Relaxed structures from a DFT study of the MnP-type NiSi(010) / 4 atomic planes of bcc Ta(110) / bcc W(110) junction

They can include metastable forms and reference structures, such as a clean host or a free molecule. Learned potentials proposed many of the starting structures, and made any amorphous part.

The stack (Ni43Si43Ta44W60), relaxed in r2SCAN under constraints:
190
Lattice="5.5295 0 0 0 15.4288 0 0 0 45" pbc="T T F"
Si 4.949 1.614 6.5
Ni 2.761 2.492 6.5
Si 1.256 4.185 6.5
Ni 3.444 5.064 6.5
Si 4.949 6.756 6.5
Ni 2.761 7.635 6.5
Si 1.256 9.328 6.5
Ni 3.444 10.207 6.5
Si 4.949 11.899 6.5
Ni 2.761 12.778 6.5
Si 1.256 14.471 6.5
Ni 3.444 15.35 6.5
Ni 5.525 0 8.172
Si 2.184 0.879 8.172
Ni 0.68 2.571 8.172
Si 4.021 3.45 8.172
Ni 5.525 5.143 8.172
Si 2.184 6.022 8.172
Ni 0.68 7.714 8.172
Si 4.021 8.593 8.172
Ni 5.525 10.286 8.172
Si 2.184 11.165 8.172
Ni 0.68 12.857 8.172
Si 4.021 13.736 8.172
Si 4.949 1.614 9.845
Ni 2.761 2.492 9.845
Si 1.256 4.185 9.845
Ni 3.444 5.064 9.845
Si 4.949 6.756 9.845
Ni 2.761 7.635 9.845
Si 1.256 9.328 9.845
Ni 3.444 10.207 9.845
Si 4.949 11.899 9.845
Ni 2.761 12.778 9.845
Si 1.256 14.471 9.845
Ni 3.444 15.35 9.845
Ni 0.022 0.036 11.472
Si 2.176 0.927 11.471
Ni 0.677 2.618 11.511
Si 4.026 3.487 11.513
Ni 0 5.163 11.544
Si 2.188 6.007 11.546
Si 3.987 8.575 11.542
Ni 5.503 10.251 11.503
Si 2.168 11.098 11.512
Ni 0.693 12.83 11.526
Si 4.083 13.724 11.454
Ni 0.645 7.699 11.554
Ni 2.789 12.747 13.039
Ni 3.527 15.369 13.036
Si 1.367 14.522 13.072
Si 4.968 1.667 13.196
Ni 2.776 2.535 13.161
Ni 2.703 7.61 13.2
Si 4.93 11.803 13.161
Si 1.216 4.208 13.268
Ni 3.416 5.05 13.273
Si 4.938 6.717 13.291
Si 1.182 9.308 13.251
Ni 3.367 10.177 13.26
Ni 0.738 12.944 14.55
Si 4.092 13.707 14.63
Si 2.287 0.85 14.698
Ni 0.064 15.412 14.725
Ni 0.763 2.512 14.851
Ni 0.582 7.738 14.949
Si 3.896 8.568 14.858
Ni 5.471 10.291 14.886
Si 2.215 11.294 14.92
Si 3.932 3.379 14.968
Ni 0.029 5.099 15.04
Si 2.138 6.035 14.962
Ni 2.764 13.134 16.378
Ni 3.493 5.152 16.541
Ni 2.544 7.613 16.597
Si 0.673 14.023 16.553
Si 3.753 15.191 16.564
Si 0.468 1.066 16.735
Ni 2.736 1.891 16.667
Si 1.633 3.905 16.652
Si 5.019 6.764 16.747
Ni 0.741 11.736 16.731
Si 1.244 9.469 16.824
Ni 5.025 3.192 16.912
Ni 4.565 9.006 16.931
Si 4.018 11.306 16.864
Ta 4.753 13.54 18.645
Ta 1.839 15.016 18.632
Ta 0.686 5.196 18.743
Ta 4.273 1.059 18.797
Ta 2.317 12.136 18.835
Ta 1.197 2.399 18.896
Ta 3.621 3.811 18.87
Ta 3.339 6.623 18.883
Ta 0.443 7.939 18.945
Ta 2.908 9.387 18.902
Ta 5.418 10.712 18.97
Ta 3.299 14.29 21.041
Ta 0.277 0.256 21.082
Ta 2.776 1.659 21.133
Ta 0.79 12.898 21.102
Ta 5.253 3.075 21.176
Ta 2.239 4.477 21.172
Ta 4.818 5.876 21.154
Ta 1.843 7.282 21.235
Ta 4.367 8.686 21.209
Ta 1.378 10.087 21.244
Ta 3.833 11.504 21.19
Ta 4.299 0.95 23.435
Ta 1.289 2.347 23.441
Ta 4.845 13.608 23.398
Ta 1.786 15.004 23.378
Ta 3.772 3.752 23.454
Ta 0.75 5.155 23.478
Ta 3.331 6.575 23.516
Ta 0.334 7.98 23.513
Ta 2.816 9.409 23.522
Ta 5.337 10.798 23.522
Ta 2.352 12.223 23.457
Ta 0.889 12.998 25.749
Ta 0.218 0.359 25.816
Ta 2.871 1.548 25.827
Ta 5.263 3.126 25.804
Ta 2.22 4.364 25.761
Ta 1.926 7.234 25.814
Ta 1.201 10.14 25.824
Ta 3.37 14.216 25.782
Ta 4.786 5.9 25.891
Ta 4.331 8.685 25.852
Ta 3.873 11.464 25.883
W 1.962 2.279 28.216
W 0.24 4.811 28.223
W 2.999 4.815 28.232
W 0.136 12.509 28.225
W 2.889 12.52 28.215
W 1.162 15.051 28.204
W 4.784 2.203 28.262
W 1.023 7.424 28.267
W 3.841 7.358 28.27
W 2.11 9.901 28.267
W 4.819 9.972 28.272
W 3.869 15.128 28.254
W 0.192 0.949 30.479
W 2.939 0.947 30.478
W 1.109 3.523 30.473
W 3.867 3.522 30.489
W 2.024 6.09 30.501
W 4.793 6.088 30.494
W 0.186 8.663 30.502
W 2.948 8.664 30.501
W 1.109 11.238 30.499
W 3.87 11.24 30.492
W 2.022 13.804 30.467
W 4.792 13.806 30.486
W 2.027 2.231 32.717
W 4.791 2.234 32.711
W 0.184 4.801 32.722
W 2.95 4.802 32.716
W 1.106 7.374 32.721
W 3.872 7.377 32.725
W 4.792 9.95 32.724
W 2.028 9.952 32.721
W 0.184 12.525 32.714
W 2.95 12.524 32.721
W 1.107 15.093 32.716
W 3.872 15.09 32.71
W 0.186 0.948 34.962
W 2.95 0.948 34.962
W 1.107 3.519 34.962
W 3.872 3.519 34.962
W 2.029 6.091 34.962
W 4.793 6.091 34.962
W 0.186 8.662 34.962
W 2.95 8.662 34.962
W 1.107 11.233 34.962
W 3.872 11.233 34.962
W 2.029 13.805 34.962
W 4.793 13.805 34.962
W 2.029 2.233 37.201
W 4.793 2.233 37.201
W 0.186 4.805 37.201
W 2.95 4.805 37.201
W 1.107 7.376 37.201
W 3.872 7.376 37.201
W 2.029 9.948 37.201
W 4.793 9.948 37.201
W 0.186 12.519 37.201
W 2.95 12.519 37.201
W 1.107 15.091 37.201
W 3.872 15.091 37.201

The stack (Ni43Si43Ta44W60), relaxed in r2SCAN under constraints:
190
Lattice="5.5295 0 0 0 15.4288 0 0 0 45" pbc="T T F"
Si 4.949 1.614 6.5
Ni 2.761 2.492 6.5
Si 1.256 4.185 6.5
Ni 3.444 5.064 6.5
Si 4.949 6.756 6.5
Ni 2.761 7.635 6.5
Si 1.256 9.328 6.5
Ni 3.444 10.207 6.5
Si 4.949 11.899 6.5
Ni 2.761 12.778 6.5
Si 1.256 14.471 6.5
Ni 3.444 15.35 6.5
Ni 5.525 0 8.172
Si 2.184 0.879 8.172
Ni 0.68 2.571 8.172
Si 4.021 3.45 8.172
Ni 5.525 5.143 8.172
Si 2.184 6.022 8.172
Ni 0.68 7.714 8.172
Si 4.021 8.593 8.172
Ni 5.525 10.286 8.172
Si 2.184 11.165 8.172
Ni 0.68 12.857 8.172
Si 4.021 13.736 8.172
Si 4.949 1.614 9.845
Ni 2.761 2.492 9.845
Si 1.256 4.185 9.845
Ni 3.444 5.064 9.845
Si 4.949 6.756 9.845
Ni 2.761 7.635 9.845
Si 1.256 9.328 9.845
Ni 3.444 10.207 9.845
Si 4.949 11.899 9.845
Ni 2.761 12.778 9.845
Si 1.256 14.471 9.845
Ni 3.444 15.35 9.845
Si 2.152 6.058 11.448
Si 2.19 0.823 11.525
Ni 0.699 2.527 11.516
Si 4.068 3.403 11.479
Ni 0.015 5.151 11.504
Ni 0.676 7.771 11.477
Si 4.025 8.647 11.493
Ni 0 10.324 11.532
Si 2.192 11.167 11.546
Si 4 13.725 11.546
Ni 5.525 15.407 11.532
Ni 0.655 12.856 11.554
Ni 3.491 5.073 12.984
Ni 2.801 2.437 13.138
Si 1.373 4.157 13.069
Si 4.915 6.858 13.116
Ni 2.746 7.685 13.118
Si 4.982 1.543 13.237
Si 1.22 9.37 13.232
Ni 2.717 12.767 13.218
Ni 3.424 15.328 13.245
Ni 3.427 10.2 13.259
Si 4.956 11.866 13.292
Si 1.195 14.466 13.284
Ni 0.053 5.22 14.46
Si 2.221 5.997 14.621
Ni 0.737 2.634 14.731
Si 4.09 3.528 14.671
Ni 0.71 7.696 14.803
Si 3.973 13.721 14.832
Si 2.228 0.945 14.926
Si 3.936 8.484 14.91
Ni 0.054 0.071 15.024
Ni 0.028 10.211 15.015
Si 2.15 11.138 14.96
Ni 0.618 12.865 14.964
Ni 2.743 2.738 16.443
Ni 3.506 10.178 16.521
Ni 5.176 4.108 16.591
Si 3.121 4.934 16.594
Si 0.415 6.18 16.603
Ni 2.653 7.177 16.574
Ni 2.626 12.695 16.555
Si 1.513 9.13 16.684
Si 5.005 11.808 16.744
Si 1.345 14.588 16.814
Si 3.645 0.699 16.924
Ni 4.952 8.214 16.898
Ni 4.659 14.068 16.901
Si 0.568 2.093 16.953
Ta 1.529 4.519 18.634
Ta 4.162 6.018 18.702
Ta 4.508 3.103 18.802
Ta 3.472 8.788 18.835
Ta 0.447 10.2 18.812
Ta 3.185 11.592 18.849
Ta 5.331 0.344 18.892
Ta 2.189 1.665 18.933
Ta 1.071 7.399 18.873
Ta 0.36 12.974 18.931
Ta 2.851 14.354 18.921
Ta 3.111 3.864 21.118
Ta 0.116 5.238 21.061
Ta 2.632 6.659 21.108
Ta 3.72 1.055 21.236
Ta 0.634 2.448 21.181
Ta 5.104 8.046 21.158
Ta 2.074 9.454 21.164
Ta 4.65 10.855 21.172
Ta 1.704 12.261 21.219
Ta 4.245 13.667 21.244
Ta 1.233 15.068 21.247
Ta 1.66 4.565 23.407
Ta 4.145 5.954 23.398
Ta 5.182 0.372 23.527
Ta 2.164 1.757 23.524
Ta 4.705 3.171 23.455
Ta 1.13 7.343 23.453
Ta 3.646 8.73 23.451
Ta 0.609 10.137 23.463
Ta 3.134 11.541 23.502
Ta 0.183 12.978 23.539
Ta 2.717 14.372 23.533
Ta 3.572 1.115 25.834
Ta 3.241 3.965 25.757
Ta 0.2 5.175 25.788
Ta 2.587 6.752 25.833
Ta 5.245 7.946 25.831
Ta 2.1 9.515 25.814
Ta 4.576 10.77 25.773
Ta 4.301 13.641 25.829
Ta 0.71 2.419 25.889
Ta 1.634 12.288 25.907
Ta 1.177 15.074 25.864
W 2.517 3.443 28.236
W 5.264 3.458 28.221
W 3.54 5.991 28.213
W 4.339 8.649 28.225
W 2.615 11.177 28.235
W 5.379 11.177 28.243
W 4.486 0.835 28.273
W 1.664 0.909 28.283
W 0.717 6.064 28.26
W 1.632 8.569 28.273
W 0.687 13.726 28.28
W 3.4 13.79 28.282
W 0.716 2.178 30.5
W 3.487 2.176 30.506
W 1.641 4.744 30.493
W 4.4 4.742 30.475
W 2.57 7.315 30.487
W 5.317 7.314 30.487
W 0.715 9.889 30.499
W 3.486 9.89 30.483
W 1.64 12.454 30.505
W 4.402 12.457 30.512
W 2.565 15.029 30.512
W 5.326 15.032 30.51
W 1.641 0.889 32.733
W 4.407 0.891 32.73
W 2.562 3.463 32.722
W 5.328 3.463 32.729
W 0.721 6.029 32.718
W 3.486 6.032 32.725
W 1.64 8.601 32.72
W 4.405 8.598 32.725
W 2.563 11.169 32.731
W 5.328 11.169 32.725
W 0.721 13.745 32.734
W 3.485 13.742 32.73
W 0.722 2.173 34.969
W 3.487 2.173 34.969
W 1.643 4.745 34.969
W 4.408 4.745 34.969
W 2.565 7.316 34.969
W 5.33 7.316 34.969
W 0.722 9.888 34.969
W 3.487 9.888 34.969
W 1.643 12.459 34.969
W 4.408 12.459 34.969
W 2.565 15.031 34.969
W 5.33 15.031 34.969
W 1.643 0.887 37.209
W 4.408 0.887 37.209
W 2.565 3.459 37.209
W 5.33 3.459 37.209
W 0.722 6.03 37.209
W 3.487 6.03 37.209
W 1.643 8.602 37.209
W 4.408 8.602 37.209
W 2.565 11.173 37.209
W 5.33 11.173 37.209
W 0.722 13.745 37.209
W 3.487 13.745 37.209

The stack (Ni44Si44Ta44W60), relaxed in r2SCAN under constraints:
192
Lattice="5.5295 0 0 0 15.4288 0 0 0 45" pbc="T T F"
Si 4.949 1.614 6.5
Ni 2.761 2.492 6.5
Si 1.256 4.185 6.5
Ni 3.444 5.064 6.5
Si 4.949 6.756 6.5
Ni 2.761 7.635 6.5
Si 1.256 9.328 6.5
Ni 3.444 10.207 6.5
Si 4.949 11.899 6.5
Ni 2.761 12.778 6.5
Si 1.256 14.471 6.5
Ni 3.444 15.35 6.5
Ni 5.525 0 8.172
Si 2.184 0.879 8.172
Ni 0.68 2.571 8.172
Si 4.021 3.45 8.172
Ni 5.525 5.143 8.172
Si 2.184 6.022 8.172
Ni 0.68 7.714 8.172
Si 4.021 8.593 8.172
Ni 5.525 10.286 8.172
Si 2.184 11.165 8.172
Ni 0.68 12.857 8.172
Si 4.021 13.736 8.172
Si 4.949 1.614 9.845
Ni 2.761 2.492 9.845
Si 1.256 4.185 9.845
Ni 3.444 5.064 9.845
Si 4.949 6.756 9.845
Ni 2.761 7.635 9.845
Si 1.256 9.328 9.845
Ni 3.444 10.207 9.845
Si 4.949 11.899 9.845
Ni 2.761 12.778 9.845
Si 1.256 14.471 9.845
Ni 3.444 15.35 9.845
Ni 0.001 0.045 11.477
Si 2.178 0.901 11.475
Ni 0.673 2.59 11.492
Si 4.028 3.432 11.492
Ni 5.52 5.138 11.505
Si 2.184 6.014 11.536
Ni 0.676 7.702 11.546
Si 2.176 11.131 11.528
Ni 0.684 12.862 11.514
Si 4.066 13.761 11.458
Si 3.998 8.576 11.566
Ni 0.002 10.267 11.558
Ni 2.764 12.846 13.065
Si 1.297 14.589 13.123
Ni 3.475 15.375 13.108
Si 4.953 1.65 13.212
Ni 2.745 2.488 13.154
Si 1.153 4.103 13.211
Ni 3.428 4.964 13.16
Si 4.956 6.651 13.23
Ni 2.789 7.554 13.235
Ni 3.423 10.248 13.248
Si 4.919 11.93 13.169
Si 1.25 9.266 13.278
Si 4.246 8.648 14.696
Ni 0.675 13.045 14.661
Ni 0 0.03 14.8
Si 2.188 0.929 14.767
Si 2.102 5.695 14.827
Ni 0.022 10.454 14.825
Si 4.035 13.758 14.795
Ni 0.621 2.535 14.936
Ni 0.722 7.543 14.859
Si 2.244 11.577 14.862
Si 3.874 3.319 14.961
Ni 5.492 5.02 14.997
Ni 2.188 9.519 15.532
Ni 2.995 7.3 15.945
Ni 3.454 5.007 16.534
Ni 2.711 13.273 16.541
Si 3.461 15.411 16.644
Ni 4.997 12.187 16.682
Si 0.617 14.08 16.721
Ni 2.488 2.109 16.759
Si 1.384 4.158 16.835
Si 4.917 6.705 16.792
Si 0.231 1.072 16.85
Ni 4.84 3.17 17.019
Ni 4.197 9.13 17.02
Si 1.346 7.971 17.124
Si 3.075 11.122 17.134
Si 0.636 10.32 17.152
Ta 2.879 6.728 18.833
Ta 4.269 13.761 18.829
Ta 1.47 15.214 18.831
Ta 3.951 1.205 18.914
Ta 0.231 5.334 18.923
Ta 1.594 12.358 18.908
Ta 0.863 2.546 19.001
Ta 3.275 3.934 18.956
Ta 5.312 8.169 19.115
Ta 2.277 9.538 19.095
Ta 4.699 10.955 19.172
Ta 2.838 14.481 21.225
Ta 5.365 0.45 21.251
Ta 2.354 1.835 21.276
Ta 4.834 3.243 21.299
Ta 1.783 4.637 21.281
Ta 4.301 6.033 21.255
Ta 1.3 7.422 21.337
Ta 0.264 13.1 21.264
Ta 3.781 8.851 21.38
Ta 0.76 10.259 21.404
Ta 3.233 11.7 21.352
Ta 1.308 15.188 23.537
Ta 3.835 1.145 23.591
Ta 0.82 2.531 23.583
Ta 3.293 3.934 23.582
Ta 0.248 5.328 23.596
Ta 2.806 6.743 23.635
Ta 5.324 8.137 23.646
Ta 1.819 12.39 23.611
Ta 4.338 13.791 23.558
Ta 2.261 9.567 23.664
Ta 4.784 10.968 23.678
Ta 4.764 3.31 25.945
Ta 1.715 4.543 25.896
Ta 1.398 7.408 25.95
Ta 0.384 13.168 25.896
Ta 2.875 14.395 25.929
Ta 5.25 0.544 25.966
Ta 2.375 1.733 25.974
Ta 4.269 6.077 26.026
Ta 3.799 8.857 25.993
Ta 0.668 10.312 25.965
Ta 3.344 11.635 26.032
W 4.26 2.385 28.404
W 1.436 2.463 28.355
W 2.47 5.001 28.372
W 5.243 4.994 28.362
W 3.313 7.541 28.41
W 0.495 7.608 28.405
W 1.58 10.085 28.409
W 4.29 10.154 28.414
W 2.359 12.703 28.361
W 5.133 12.697 28.367
W 0.636 15.234 28.353
W 3.342 15.311 28.401
W 2.41 1.132 30.621
W 5.192 1.134 30.622
W 0.58 3.708 30.613
W 3.339 3.706 30.63
W 1.494 6.274 30.641
W 4.264 6.272 30.634
W 2.417 8.848 30.642
W 5.185 8.846 30.643
W 0.579 11.421 30.641
W 3.34 11.423 30.634
W 1.493 13.987 30.611
W 4.263 13.989 30.629
W 1.496 2.416 32.859
W 4.26 2.418 32.853
W 2.419 4.986 32.857
W 5.183 4.986 32.863
W 0.575 7.558 32.862
W 3.341 7.56 32.866
W 1.497 10.135 32.863
W 4.261 10.133 32.866
W 2.419 12.708 32.863
W 5.182 12.708 32.857
W 0.576 15.278 32.858
W 3.341 15.275 32.852
W 2.418 1.132 35.103
W 5.183 1.132 35.103
W 0.575 3.703 35.103
W 3.34 3.703 35.103
W 1.497 6.275 35.103
W 4.261 6.275 35.103
W 2.418 8.846 35.103
W 5.183 8.846 35.103
W 0.575 11.418 35.103
W 3.34 11.418 35.103
W 1.497 13.989 35.103
W 4.261 13.989 35.103
W 1.497 2.418 37.342
W 4.261 2.418 37.342
W 2.418 4.989 37.342
W 5.183 4.989 37.342
W 0.575 7.561 37.342
W 3.34 7.561 37.342
W 1.497 10.132 37.342
W 4.261 10.132 37.342
W 2.418 12.704 37.342
W 5.183 12.704 37.342
W 0.575 15.275 37.342
W 3.34 15.275 37.342

The stack (Ni43Si43Ta44W60), relaxed in r2SCAN under constraints:
190
Lattice="5.5295 0 0 0 15.4288 0 0 0 45" pbc="T T F"
Si 4.949 1.614 6.5
Ni 2.761 2.492 6.5
Si 1.256 4.185 6.5
Ni 3.444 5.064 6.5
Si 4.949 6.756 6.5
Ni 2.761 7.635 6.5
Si 1.256 9.328 6.5
Ni 3.444 10.207 6.5
Si 4.949 11.899 6.5
Ni 2.761 12.778 6.5
Si 1.256 14.471 6.5
Ni 3.444 15.35 6.5
Ni 5.525 0 8.172
Si 2.184 0.879 8.172
Ni 0.68 2.571 8.172
Si 4.021 3.45 8.172
Ni 5.525 5.143 8.172
Si 2.184 6.022 8.172
Ni 0.68 7.714 8.172
Si 4.021 8.593 8.172
Ni 5.525 10.286 8.172
Si 2.184 11.165 8.172
Ni 0.68 12.857 8.172
Si 4.021 13.736 8.172
Si 4.949 1.614 9.845
Ni 2.761 2.492 9.845
Si 1.256 4.185 9.845
Ni 3.444 5.064 9.845
Si 4.949 6.756 9.845
Ni 2.761 7.635 9.845
Si 1.256 9.328 9.845
Ni 3.444 10.207 9.845
Si 4.949 11.899 9.845
Ni 2.761 12.778 9.845
Si 1.256 14.471 9.845
Ni 3.444 15.35 9.845
Ni 0.021 0.035 11.472
Si 2.176 0.928 11.47
Ni 0.678 2.62 11.509
Si 4.026 3.49 11.512
Ni 5.527 5.166 11.542
Si 2.186 6.011 11.544
Si 3.983 8.579 11.542
Ni 5.501 10.252 11.502
Si 2.169 11.095 11.516
Ni 0.691 12.827 11.533
Si 4.081 13.721 11.457
Ni 0.642 7.703 11.552
Ni 2.788 12.742 13.044
Ni 3.527 15.37 13.034
Si 1.37 14.522 13.069
Si 4.967 1.672 13.194
Ni 2.777 2.54 13.159
Ni 2.696 7.616 13.197
Si 4.926 11.791 13.17
Si 1.218 4.215 13.26
Ni 3.414 5.057 13.273
Si 4.929 6.728 13.287
Si 1.166 9.31 13.259
Ni 3.355 10.171 13.273
Ni 0.736 12.944 14.546
Si 4.091 13.708 14.629
Si 2.285 0.854 14.693
Ni 0.063 15.415 14.717
Ni 0.769 2.523 14.843
Ni 0.563 7.739 14.949
Si 3.864 8.559 14.886
Ni 5.453 10.279 14.911
Si 2.2 11.287 14.927
Si 3.929 3.393 14.965
Ni 0.026 5.11 15.02
Si 2.133 6.053 14.959
Ni 2.763 13.133 16.379
Ni 3.502 5.183 16.525
Si 0.671 14.033 16.542
Ni 2.481 7.607 16.64
Si 3.751 15.196 16.557
Si 0.466 1.081 16.719
Ni 2.739 1.907 16.656
Si 1.647 3.936 16.652
Ni 0.729 11.748 16.733
Si 5.092 6.742 16.781
Ni 5.045 3.221 16.896
Si 1.218 9.484 16.865
Si 4.012 11.285 16.87
Ni 4.541 8.968 16.961
Ta 4.752 13.54 18.633
Ta 1.839 15.014 18.626
Ta 4.274 1.083 18.778
Ta 3.637 3.836 18.845
Ta 0.722 5.208 18.802
Ta 2.312 12.118 18.822
Ta 1.203 2.414 18.878
Ta 3.361 6.644 18.899
Ta 2.896 9.374 18.941
Ta 0.433 7.946 18.998
Ta 5.396 10.712 18.993
Ta 3.279 14.303 21.003
Ta 0.27 0.262 21.05
Ta 2.785 1.686 21.086
Ta 5.259 3.089 21.149
Ta 0.786 12.912 21.066
Ta 2.24 4.505 21.154
Ta 4.809 5.888 21.183
Ta 3.846 11.512 21.182
Ta 1.805 7.327 21.314
Ta 4.399 8.675 21.316
Ta 1.365 10.115 21.26
Ta 4.338 1.153 23.423
Ta 1.45 2.182 23.411
Ta 4.656 13.838 23.357
Ta 1.749 14.845 23.394
Ta 3.649 3.902 23.474
Ta 0.742 5.044 23.467
Ta 3.319 6.638 23.503
Ta 2.817 9.377 23.529
Ta 5.37 10.98 23.503
Ta 2.466 12.114 23.464
Ta 0.3 8.005 23.899
Ta 0.267 0.285 25.873
Ta 3.029 0.28 25.885
Ta 4.909 5.664 25.921
Ta 1.167 10.33 25.942
Ta 3.943 2.865 25.981
Ta 1.143 2.974 25.982
Ta 2.144 5.476 25.952
Ta 3.043 7.997 26.023
Ta 3.934 10.524 25.967
Ta 4.903 13.035 25.969
Ta 2.102 13.125 25.97
W 2.096 1.576 28.242
W 4.864 1.57 28.231
W 0.267 4.175 28.249
W 1.17 6.75 28.232
W 4.895 9.25 28.24
W 0.264 11.825 28.25
W 1.194 14.427 28.227
W 3.961 14.421 28.238
W 3.038 4.158 28.262
W 3.946 6.721 28.292
W 2.119 9.277 28.295
W 3.022 11.843 28.262
W 0.266 0.285 30.475
W 3.03 0.285 30.471
W 1.185 2.855 30.47
W 3.952 2.859 30.478
W 2.107 5.431 30.487
W 4.878 5.431 30.491
W 0.267 7.999 30.493
W 3.032 7.999 30.499
W 1.184 10.569 30.493
W 3.956 10.569 30.489
W 2.109 13.141 30.478
W 4.876 13.145 30.47
W 2.11 1.569 32.711
W 4.876 1.571 32.707
W 0.268 4.138 32.716
W 3.03 4.138 32.714
W 1.19 6.714 32.719
W 3.953 6.709 32.723
W 2.108 9.29 32.723
W 4.872 9.285 32.719
W 0.264 11.861 32.717
W 3.031 11.861 32.714
W 1.185 14.429 32.707
W 3.95 14.431 32.712
W 0.266 0.285 34.959
W 3.03 0.285 34.959
W 1.187 2.857 34.959
W 3.952 2.857 34.959
W 2.109 5.428 34.959
W 4.874 5.428 34.959
W 0.266 7.999 34.959
W 3.03 7.999 34.959
W 1.187 10.571 34.959
W 3.952 10.571 34.959
W 2.109 13.142 34.959
W 4.874 13.142 34.959
W 2.109 1.571 37.198
W 4.874 1.571 37.198
W 0.266 4.142 37.198
W 3.03 4.142 37.198
W 1.187 6.714 37.198
W 3.952 6.714 37.198
W 2.109 9.285 37.198
W 4.874 9.285 37.198
W 0.266 11.857 37.198
W 3.03 11.857 37.198
W 1.187 14.428 37.198
W 3.952 14.428 37.198
